Relaxed structures from a DFT study of the gas-phase reaction HCl + SiH3OSiOSiH3 → SiHCl(OSiH3)2; second reactant: a molecular model of a twofold Si, surface modeled: silica

They can include metastable forms and fragments. Learned potentials proposed many of the starting structures.

A free molecule (1 Cl, 7 H, 2 O and 3 Si atoms, singlet), relaxed in ωB97X-D3(BJ):
13
pbc="F F F"
Si -2.319 0.44 0.536
H -3.442 0.882 -0.323
H -2.647 0.675 1.963
H -2.05 -1.004 0.317
O -0.991 1.325 0.115
Si 0.613 1.198 0.278
H 1.22 2.532 0.239
Cl 1.001 0.315 2.095
O 1.255 0.259 -0.871
Si 1.735 -1.311 -1.041
H 0.665 -2.221 -0.559
H 2.977 -1.547 -0.266
H 1.984 -1.544 -2.483
